Relaxed structures: P63/mmc WSe2(0001) on P21/c As2Se3(010)

11 cells of WSe2(0001) on 2 of As2Se3(010), with [14-50] along [100]; the film is strained by +3.1% and −2.3% in the plane and +0.2% along its normal. The learned potential PET-MAD placed the film on the substrate, for up to three pairs of terminations. DFT then relaxed up to 6 Å on each side of the interface, with the rest of the substrate held and the rest of the film rigid, and the same atoms of each slab alone.

The strained slab of P63/mmc WSe2(0001) alone (88 Se and 44 W atoms), relaxed in r2SCAN+rVV10:
132
Lattice="8.6126 0 0 -0.1093 12.1222 0 0 0 38.4" pbc="T T F"
Se 5.357 0.939 7.638
Se 8.479 2.041 7.638
Se 2.988 3.143 7.637
Se 6.11 4.245 7.638
Se 0.619 5.346 7.638
Se 3.741 6.449 7.637
Se 6.863 7.551 7.638
Se 1.372 8.653 7.638
Se 4.494 9.755 7.638
Se 7.616 10.857 7.638
Se 2.126 11.959 7.638
W 7.206 0.576 9.297
W 1.716 1.678 9.297
W 4.838 2.78 9.297
W 7.959 3.882 9.297
W 2.469 4.984 9.297
W 5.591 6.086 9.297
W 0.1 7.189 9.297
W 3.222 8.29 9.297
W 6.344 9.393 9.297
W 0.853 10.495 9.297
W 3.975 11.597 9.297
Se 5.357 0.939 10.958
Se 8.479 2.041 10.958
Se 2.989 3.143 10.958
Se 6.11 4.245 10.958
Se 0.62 5.347 10.958
Se 3.742 6.449 10.958
Se 6.864 7.551 10.958
Se 1.373 8.653 10.958
Se 4.495 9.755 10.958
Se 7.617 10.857 10.958
Se 2.126 11.959 10.958
Se 7.225 0.607 14.262
Se 1.734 1.709 14.262
Se 4.856 2.811 14.262
Se 7.978 3.913 14.262
Se 2.487 5.016 14.262
Se 5.609 6.117 14.262
Se 0.119 7.22 14.262
Se 3.24 8.321 14.262
Se 6.362 9.424 14.262
Se 0.872 10.526 14.262
Se 3.994 11.628 14.262
W 5.376 0.971 15.924
W 8.498 2.073 15.924
W 3.007 3.175 15.924
W 6.129 4.277 15.924
W 0.638 5.379 15.924
W 3.761 6.481 15.924
W 6.882 7.583 15.924
W 1.392 8.685 15.924
W 4.514 9.787 15.924
W 7.636 10.889 15.924
W 2.145 11.992 15.924
Se 7.225 0.608 17.587
Se 1.734 1.71 17.587
Se 4.856 2.812 17.587
Se 7.978 3.914 17.587
Se 2.487 5.016 17.587
Se 5.609 6.118 17.587
Se 0.118 7.22 17.587
Se 3.24 8.322 17.587
Se 6.362 9.424 17.587
Se 0.871 10.526 17.587
Se 3.993 11.628 17.587
Se 5.38 0.964 20.82
Se 8.502 2.066 20.82
Se 3.011 3.168 20.82
Se 6.133 4.27 20.82
Se 0.643 5.372 20.82
Se 3.765 6.474 20.82
Se 6.886 7.576 20.82
Se 1.396 8.678 20.82
Se 4.518 9.78 20.82
Se 7.64 10.882 20.82
Se 2.149 11.984 20.82
W 7.23 0.601 22.482
W 1.739 1.703 22.482
W 4.861 2.805 22.482
W 7.983 3.907 22.482
W 2.492 5.009 22.482
W 5.614 6.111 22.482
W 0.123 7.213 22.482
W 3.245 8.315 22.482
W 6.367 9.417 22.482
W 0.877 10.519 22.482
W 3.998 11.621 22.482
Se 5.382 0.964 24.144
Se 8.504 2.066 24.144
Se 3.013 3.167 24.144
Se 6.135 4.27 24.144
Se 0.644 5.372 24.144
Se 3.766 6.474 24.144
Se 6.888 7.576 24.144
Se 1.397 8.678 24.144
Se 4.519 9.78 24.144
Se 7.641 10.882 24.144
Se 2.151 11.984 24.144
Se 7.257 0.626 27.47
Se 1.766 1.728 27.47
Se 4.888 2.83 27.47
Se 8.01 3.932 27.47
Se 2.52 5.034 27.47
Se 5.641 6.136 27.47
Se 0.151 7.238 27.47
Se 3.273 8.34 27.47
Se 6.395 9.442 27.47
Se 0.904 10.544 27.47
Se 4.026 11.646 27.47
W 5.407 0.991 29.126
W 8.529 2.093 29.126
W 3.038 3.195 29.126
W 6.16 4.297 29.126
W 0.669 5.399 29.126
W 3.791 6.501 29.126
W 6.913 7.603 29.126
W 1.423 8.705 29.126
W 4.544 9.807 29.126
W 7.666 10.909 29.126
W 2.176 12.011 29.126
Se 7.257 0.626 30.785
Se 1.767 1.728 30.785
Se 4.889 2.83 30.785
Se 8.011 3.933 30.785
Se 2.52 5.035 30.785
Se 5.642 6.137 30.785
Se 0.151 7.239 30.785
Se 3.273 8.341 30.785
Se 6.395 9.443 30.785
Se 0.904 10.545 30.785
Se 4.026 11.647 30.785
